Relaxed surfaces of Ga3CrO6 (P21/m)

Miller indices refer to the conventional cell with roughly a = 12.2 Å, b = 3.0 Å, c = 5.8 Å, beta = 103.9°. A slab's termination, or an adsorbate's site, needn't be the most stable one. Unless it was free, the lattice is the bulk crystal's, which may come from another functional.

A (100) slab (2 Cr, 6 Ga and 12 O atoms, net moment 6 μB), relaxed in r2SCAN+U:
20
Lattice="3.0417 0 0 0 5.8058 0 0 0 24.3907" pbc="T T F"
O 2.281 0.946 7.182
O 2.281 3.448 7.197
Ga 0.76 2.194 7.449
Ga 2.281 5.103 8.053
O 0.76 5.111 9.109
O 0.76 2.179 9.349
Ga 2.281 2.251 10.363
Cr 0.76 5.097 11.092
O 2.281 3.858 11.215
O 2.281 0.634 11.284
O 0.76 5.26 13.107
O 0.76 2.036 13.175
Cr 2.281 0.796 13.299
Ga 0.76 3.643 14.028
O 2.281 3.715 15.042
O 2.281 0.782 15.282
Ga 0.76 0.791 16.338
Ga 2.281 3.7 16.941
O 0.76 2.446 17.194
O 0.76 4.948 17.208

A (11-2) slab (10 Cr, 30 Ga and 60 O atoms, net moment 30 μB), relaxed in r2SCAN+U:
100
Lattice="8.4092 0 0 -4.1743 11.9387 0 0 0 24.7667" pbc="T T F"
O 2.8 1.167 8.046
O 0.877 2.942 8.046
O 4.639 2.995 7.974
O 2.511 8.867 7.962
O -1.396 4.998 8.106
O 0.642 7.063 8.062
O -1.223 8.867 8.052
O -3.486 10.972 8.159
Cr 0.828 0.961 8.319
Ga 2.732 3.104 8.266
O 3.028 5.089 8.312
O 5.16 6.752 8.336
Ga 0.636 8.986 8.291
O 7.251 0.801 8.364
Ga 5.116 4.818 8.404
Ga -1.273 6.898 8.383
Cr 2.982 10.807 8.36
O 0.945 11.069 8.367
Ga 4.598 1.108 8.522
Ga 2.489 7 8.477
Ga -0.183 4.021 9.107
Ga -2.273 9.968 9.124
O 4.918 8.99 10.144
O 0.666 1.027 10.204
O 7.039 3.043 10.171
O 2.848 3.057 10.183
O 0.737 8.991 10.191
O 5.1 0.949 10.337
Cr 7.118 1.096 10.331
O 4.877 5.005 10.32
O 3.001 6.872 10.297
O -1.453 6.952 10.271
Ga 5.018 7.075 10.318
O 2.796 11.001 10.275
O 0.861 4.938 10.352
Ga 2.832 4.932 10.404
O -1.22 10.891 10.374
Cr 0.747 10.901 10.369
Ga 1.84 1.968 11.242
Ga -0.264 7.908 11.259
Ga 3.902 9.93 11.345
Ga 6.008 3.982 11.37
O 4.733 7.123 12.241
O 6.847 1.158 12.286
Ga 0.6 4.868 12.26
Cr -1.453 10.847 12.328
O 0.582 11.042 12.35
O 2.868 0.941 12.417
Cr 4.903 1.137 12.439
O 0.79 2.963 12.411
O 4.781 3.063 12.38
O 2.655 5.1 12.352
O 0.795 6.883 12.415
O -1.331 8.921 12.387
O 2.66 9.02 12.356
O -1.282 4.861 12.525
Ga 2.85 7.115 12.506
O -3.397 10.825 12.481
Ga -0.452 2.054 13.422
Ga -2.558 8.002 13.396
Ga 3.714 4.075 13.508
Ga 1.61 10.016 13.525
Cr 2.704 1.083 14.398
O 4.671 1.092 14.393
Ga -1.568 4.909 14.449
O -1.427 6.979 14.447
O 2.589 7.045 14.414
Ga 0.618 7.051 14.363
Cr -3.668 10.888 14.435
O -1.65 11.034 14.43
O 0.654 0.983 14.491
O 4.903 5.031 14.496
O 0.449 5.112 14.469
O 2.713 2.993 14.575
O 6.941 2.993 14.623
O 0.602 8.927 14.584
O 4.82 8.941 14.596
O 2.784 10.957 14.563
Ga 5.723 2.015 15.643
Ga 3.634 7.962 15.66
Ga -1.148 10.875 16.245
Ga 0.961 4.983 16.289
O 2.505 0.915 16.4
Cr 0.468 1.176 16.407
Ga 4.723 5.086 16.384
O -1.71 5.231 16.431
Ga -1.666 7.165 16.363
Cr 2.622 11.022 16.448
O -3.801 11.182 16.403
Ga 2.814 2.998 16.476
O 0.422 6.894 16.455
Ga 0.718 8.88 16.5
O 6.937 1.012 16.608
O 4.673 3.117 16.714
O 2.808 4.921 16.705
O 4.846 6.986 16.661
O 2.573 9.041 16.72
O 0.65 10.817 16.721
O 0.939 3.117 16.804
O -1.189 8.988 16.793

A (20-1) slab (6 Cr, 18 Ga and 36 O atoms, net moment 18 μB), relaxed in r2SCAN+U:
60
Lattice="3.0417 0 0 0 14.8034 0 0 0 27.2543" pbc="T T F"
O 0.76 2.992 7.248
O 2.281 10.431 7.226
Ga 0.76 9.606 7.738
Ga 2.281 2.17 7.792
O 2.281 5.392 7.907
O 0.76 7.84 8.038
O 0.76 12.772 7.95
O 2.281 0.401 8.061
Ga 0.76 4.502 8.587
Cr 2.281 11.858 8.683
Ga 2.281 6.988 8.902
Cr 0.76 14.369 8.989
O 2.281 3.325 9.481
O 0.76 10.68 9.487
O 0.76 6.002 9.987
O 2.281 13.392 10.007
O 0.76 1.099 10.271
O 2.281 8.425 10.261
Ga 0.76 9.314 10.744
Ga 2.281 1.978 10.768
Ga 0.76 5.928 11.817
Ga 2.281 13.346 11.854
O 0.76 4.223 12.531
O 2.281 6.748 12.466
O 2.281 11.635 12.538
O 0.76 14.194 12.451
O 2.281 1.861 12.625
O 0.76 9.251 12.61
Ga 2.281 3.604 13.594
Cr 2.281 8.32 13.632
Cr 0.76 10.989 13.622
Ga 0.76 0.901 13.661
O 0.76 2.644 14.629
O 2.281 10.057 14.644
O 2.281 0.282 14.724
O 0.76 7.674 14.717
O 2.281 5.114 14.803
O 0.76 12.56 14.788
Ga 0.76 5.963 15.4
Ga 2.281 13.381 15.437
Ga 0.76 2.527 16.486
Ga 2.281 9.995 16.51
O 2.281 3.406 16.983
O 0.76 10.884 16.994
O 0.76 5.917 17.247
O 2.281 13.307 17.268
O 0.76 1.18 17.773
O 2.281 8.629 17.768
Cr 2.281 4.939 18.265
Ga 0.76 12.32 18.353
Cr 0.76 7.451 18.571
Ga 2.281 0.003 18.667
O 0.76 4.104 19.193
O 2.281 11.468 19.217
O 2.281 6.536 19.304
O 0.76 13.917 19.348
Ga 0.76 2.335 19.462
Ga 2.281 9.703 19.516
O 2.281 1.514 20.007
O 0.76 8.878 20.029
